Relaxed surfaces of CoAl (Pm-3m)

Miller indices refer to the conventional cell with roughly a = 2.8 Å. A slab's termination, or an adsorbate's site, needn't be the most stable one. Unless it was free, the lattice is the bulk crystal's, which may come from another functional.

A (110) slab (6 Al and 6 Co atoms), relaxed in r2SCAN+rVV10:
12
Lattice="2.8744 0 0 0 3.9652 0 0 0 23.933" pbc="T T F"
Co 0 0 7.023
Al 1.437 1.983 6.956
Al 1.437 0 8.972
Co 0 1.983 9.016
Co 0 0 10.976
Al 1.437 1.983 10.974
Al 1.437 0 12.959
Co 0 1.983 12.958
Co 0 0 14.917
Al 1.437 1.983 14.961
Co 0 1.983 16.91
Al 1.437 0 16.977

A (210) slab (36 Al and 36 Co atoms), relaxed in r2SCAN+rVV10:
72
Lattice="5.6076 0 0 0 12.6029 0 0 0 25.5308" pbc="T T F"
Al 1.402 12.148 7.093
Al 4.206 12.148 7.093
Co 0 1.357 7.68
Co 2.804 1.357 7.68
Co 0 7.406 7.687
Co 2.804 7.406 7.687
Al 1.402 9.411 8.234
Al 4.206 9.411 8.234
Al 1.402 3.273 8.264
Al 4.206 3.273 8.264
Co 0 5.168 8.9
Co 2.804 5.168 8.9
Co 0 11.34 8.882
Co 2.804 11.34 8.882
Al 1.402 0.725 9.554
Al 4.206 0.725 9.554
Al 1.402 7.021 9.637
Al 4.206 7.021 9.637
Co 0 2.623 10.213
Co 2.804 2.623 10.213
Co 0 8.934 10.229
Co 2.804 8.934 10.229
Al 1.402 4.531 10.815
Al 4.206 4.531 10.815
Al 1.402 10.82 10.838
Al 4.206 10.82 10.838
Co 0 0.12 11.464
Co 2.804 0.12 11.464
Co 0 6.424 11.529
Co 2.804 6.424 11.529
Al 1.402 2.04 12.107
Al 4.206 2.04 12.107
Al 1.402 8.334 12.142
Al 4.206 8.334 12.142
Co 0 3.934 12.765
Co 2.804 3.934 12.765
Co 0 10.235 12.765
Co 2.804 10.235 12.765
Al 1.402 5.827 13.424
Al 4.206 5.827 13.424
Al 1.402 12.136 13.389
Al 4.206 12.136 13.389
Co 0 1.444 14.002
Co 2.804 1.444 14.002
Co 0 7.747 14.067
Co 2.804 7.747 14.067
Al 1.402 3.336 14.716
Al 4.206 3.336 14.716
Al 1.402 9.65 14.693
Al 4.206 9.65 14.693
Co 0 5.244 15.318
Co 2.804 5.244 15.318
Co 0 11.536 15.302
Co 2.804 11.536 15.302
Al 1.402 0.846 15.894
Al 4.206 0.846 15.894
Al 1.402 7.142 15.976
Al 4.206 7.142 15.976
Co 0 2.699 16.631
Co 2.804 2.699 16.631
Co 0 9.13 16.649
Co 2.804 9.13 16.649
Al 1.402 4.594 17.267
Al 4.206 4.594 17.267
Al 1.402 11.059 17.297
Al 4.206 11.059 17.297
Co 0 0.461 17.843
Co 2.804 0.461 17.843
Co 0 6.51 17.851
Co 2.804 6.51 17.851
Al 1.402 8.322 18.438
Al 4.206 8.322 18.438

A (211) slab (20 Al and 20 Co atoms, net moment 2.1 μB), relaxed in r2SCAN+rVV10:
40
Lattice="4.8975 0 0 0 7.9304 0 0 0 25.6563" pbc="T T F"
Al 2.401 0 7.039
Co 4.829 0 7.137
Al 0.869 2.046 8.145
Al 0.869 5.885 8.145
Co 3.297 1.953 8.189
Co 3.297 5.978 8.189
Co 1.723 3.965 9.325
Al 4.155 3.965 9.289
Co 1.667 0 9.397
Al 4.125 0 9.4
Co 0.091 1.988 10.513
Al 2.535 1.988 10.496
Co 0.091 5.943 10.513
Al 2.535 5.942 10.496
Al 0.945 3.965 11.637
Al 0.919 0 11.681
Co 3.364 0 11.693
Co 3.392 3.965 11.664
Co 1.769 1.983 12.828
Al 4.218 1.983 12.828
Co 1.769 5.948 12.828
Al 4.218 5.948 12.828
Co 0.146 0 13.993
Al 2.593 0 14.02
Co 0.174 3.965 13.963
Al 2.619 3.965 13.975
Co 3.447 1.977 15.143
Co 3.447 5.953 15.143
Al 1.003 1.977 15.161
Al 1.003 5.954 15.161
Co 1.815 0 16.332
Co 1.871 3.965 16.259
Al 4.311 3.965 16.257
Al 4.28 0 16.367
Al 2.669 1.919 17.511
Co 0.241 2.013 17.467
Co 0.241 5.918 17.467
Al 2.669 6.011 17.511
Co 3.606 3.965 18.519
Al 1.137 3.965 18.617

A (111) slab (14 Al and 14 Co atoms), relaxed in r2SCAN+rVV10:
28
Lattice="3.9652 0 0 0 6.9837 0 0 0 25.4443" pbc="T T F"
Co 1.983 5.854 7.254
Al 0 0.295 7.77
Al 1.983 3.438 7.773
Co 0 4.854 8.562
Co 1.983 1.233 8.697
Al 0 2.463 9.382
Al 1.983 5.958 9.573
Co 0 0.151 10.321
Co 1.983 3.609 10.256
Al 0 4.8 11.049
Al 1.983 1.315 11.098
Co 0 2.493 11.896
Co 1.983 5.974 11.947
Al 0 0.179 12.737
Al 1.983 3.657 12.707
Co 1.983 1.344 13.548
Co 0 4.846 13.497
Al 0 2.522 14.347
Al 1.983 6.02 14.395
Co 1.983 3.685 15.123
Co 0 0.227 15.188
Al 0 4.862 15.871
Al 1.983 1.373 16.062
Co 0 2.604 16.747
Co 1.983 5.966 16.882
Al 0 0.398 17.671
Al 1.983 3.541 17.674
Co 0 4.966 18.19
